Relaxed surfaces of TiGa3 (I4/mmm)

Miller indices refer to the conventional cell with roughly a = 3.8 Å, c = 8.7 Å. A slab's termination, or an adsorbate's site, needn't be the most stable one. Unless it was free, the lattice is the bulk crystal's, which may come from another functional.

A (112) slab (12 Ga and 4 Ti atoms), relaxed in RPBE:
16
Lattice="5.2141 0 0 0 5.4292 0 0 0 21.653" pbc="T T F"
Ga 0.179 2.715 7.097
Ga 2.613 1.297 7.298
Ga 2.613 4.132 7.298
Ti 5.163 0 7.538
Ti 3.831 2.715 9.497
Ga 1.164 1.365 9.653
Ga 1.164 4.064 9.653
Ga 3.663 0 9.751
Ga 2.525 2.715 11.902
Ga 5.024 1.349 12
Ga 5.024 4.08 12
Ti 2.357 0 12.156
Ti 1.026 2.715 14.115
Ga 3.576 1.418 14.355
Ga 3.576 4.011 14.355
Ga 0.795 0 14.556

A (112) slab with H added as an adsorbate (24 Ga, 1 H and 8 Ti atoms), relaxed in RPBE with the first 16 atoms held:
33
Lattice="5.2141 5.4292 0 -5.2141 5.4292 0 0 0 21.653" pbc="T T F"
Ga 0.179 2.715 5.847
Ga 0.179 8.144 5.847
Ga -2.601 4.132 6.048
Ga 2.613 4.132 6.048
Ga -2.601 6.726 6.048
Ga 2.613 6.726 6.048
Ti -0.052 5.429 6.288
Ti 5.163 5.429 6.288
Ti -1.383 2.715 8.247
Ti -1.383 8.144 8.247
Ga 1.164 1.365 8.403
Ga 1.164 4.064 8.403
Ga 1.164 6.795 8.403
Ga 1.164 9.493 8.403
Ga -1.551 5.429 8.501
Ga 3.663 5.429 8.501
Ga 2.483 2.695 10.656
Ga -0.215 6.774 10.748
Ga 2.539 8.117 10.655
Ga -0.153 9.497 10.715
Ga -0.179 1.341 10.781
Ga -0.19 4.089 10.77
Ti -2.844 5.409 10.876
Ti 2.356 5.396 10.921
Ti 1.034 8.123 12.862
Ti 1.052 2.777 12.956
Ga 3.68 3.983 13.031
Ga -1.661 3.987 13.087
Ga -1.654 6.822 13.119
Ga 3.549 6.804 13.119
Ga -4.363 5.438 13.309
Ga 0.744 5.436 13.326
H 1.502 4.035 14.272

A (112) slab with S added as an adsorbate (24 Ga, 1 S and 8 Ti atoms), relaxed in RPBE with the first 16 atoms held:
33
Lattice="5.2141 5.4292 0 -5.2141 5.4292 0 0 0 21.653" pbc="T T F"
Ga 0.179 2.715 5.847
Ga 0.179 8.144 5.847
Ga -2.601 4.132 6.048
Ga 2.613 4.132 6.048
Ga -2.601 6.726 6.048
Ga 2.613 6.726 6.048
Ti -0.052 5.429 6.288
Ti 5.163 5.429 6.288
Ti -1.383 2.715 8.247
Ti -1.383 8.144 8.247
Ga 1.164 1.365 8.403
Ga 1.164 4.064 8.403
Ga 1.164 6.795 8.403
Ga 1.164 9.493 8.403
Ga -1.551 5.429 8.501
Ga 3.663 5.429 8.501
Ga 2.522 2.685 10.632
Ga 2.52 8.12 10.644
Ga -0.191 6.783 10.729
Ga -0.188 9.524 10.712
Ga -0.189 1.356 10.753
Ga -0.23 4.1 10.851
Ti -2.834 5.424 10.93
Ti 2.332 5.366 10.894
Ti 1.075 2.765 12.91
Ti 1.013 8.192 12.86
Ga 3.646 4.018 13.041
Ga -1.579 6.864 13.056
Ga 3.524 6.892 13.085
Ga -1.867 4.082 13.301
Ga -4.487 5.485 13.289
Ga 1.023 5.627 13.356
S 0.147 3.944 14.754

A (112) slab with S added as an adsorbate (24 Ga, 1 S and 8 Ti atoms), relaxed in RPBE with the first 16 atoms held:
33
Lattice="5.2141 5.4292 0 -5.2141 5.4292 0 0 0 21.653" pbc="T T F"
Ga 0.179 2.715 5.847
Ga 0.179 8.144 5.847
Ga -2.601 4.132 6.048
Ga 2.613 4.132 6.048
Ga -2.601 6.726 6.048
Ga 2.613 6.726 6.048
Ti -0.052 5.429 6.288
Ti 5.163 5.429 6.288
Ti -1.383 2.715 8.247
Ti -1.383 8.144 8.247
Ga 1.164 1.365 8.403
Ga 1.164 4.064 8.403
Ga 1.164 6.795 8.403
Ga 1.164 9.493 8.403
Ga -1.551 5.429 8.501
Ga 3.663 5.429 8.501
Ga 2.485 2.698 10.717
Ga -0.176 6.764 10.704
Ga 2.553 8.118 10.667
Ga -0.179 9.488 10.702
Ga -0.192 1.339 10.758
Ga -0.18 4.101 10.793
Ti -2.866 5.404 10.889
Ti 2.374 5.387 10.884
Ti 1.001 8.122 12.852
Ti 1.009 2.714 13.014
Ga -1.522 6.749 13.024
Ga -1.659 3.991 13.09
Ga 3.53 6.81 13.097
Ga 3.7 3.972 13.19
Ga -4.414 5.417 13.295
Ga 0.885 5.499 13.4
S 1.881 3.825 14.88
